Relaxed crystal structures

Zn2NiSeO6 (C2/c), relaxed in r2SCAN+U:
{"group": "C2/c", "cell": {"a": 9.399, "b": 8.744, "c": 5.152, "beta": 96.38}, "sites": [["Zn", "8f", 0.1832, 0.0987, 0.2902], ["Ni", "4e", 0, 0.4155, 0.25], ["Se", "4e", 0, 0.76, 0.25], ["O", "8f", 0.1024, 0.2556, 0.061], ["O", "8f", 0.1089, 0.3994, 0.6245], ["O", "8f", 0.1202, 0.1017, 0.6419]]}

Zn2NiSeO6 (R3), relaxed in r2SCAN+U:
{"group": "R3", "cell": {"a": 5.058, "c": 13.539}, "sites": [["Zn", "3a", 0, 0, 0.135], ["Zn", "3a", 0, 0, 0.876], ["Ni", "3a", 0, 0, 0.6609], ["Se", "3a", 0, 0, 0.3462], ["O", "9b", 0.7143, 0.7161, 0.2618], ["O", "9b", 0.6843, 0.9702, 0.4168]]}

Zn2NiSeO6 (R3), relaxed in r2SCAN+U:
{"group": "R3", "cell": {"a": 5.065, "c": 13.289}, "sites": [["Zn", "3a", 0, 0, 0.135], ["Ni", "3a", 0, 0, 0.8605], ["Zn", "3a", 0, 0, 0.6425], ["Se", "3a", 0, 0, 0.3518], ["O", "9b", 0.7248, 0.7078, 0.2665], ["O", "9b", 0.6828, 0.965, 0.424]]}

Ni3SeO6 (R3), relaxed in r2SCAN+U:
{"group": "R3", "cell": {"a": 5.008, "c": 13.461}, "sites": [["Ni", "3a", 0, 0, 0.146], ["Ni", "3a", 0, 0, 0.8595], ["Ni", "3a", 0, 0, 0.6553], ["Se", "3a", 0, 0, 0.3471], ["O", "9b", 0.7166, 0.711, 0.2591], ["O", "9b", 0.6792, 0.97, 0.4159]]}
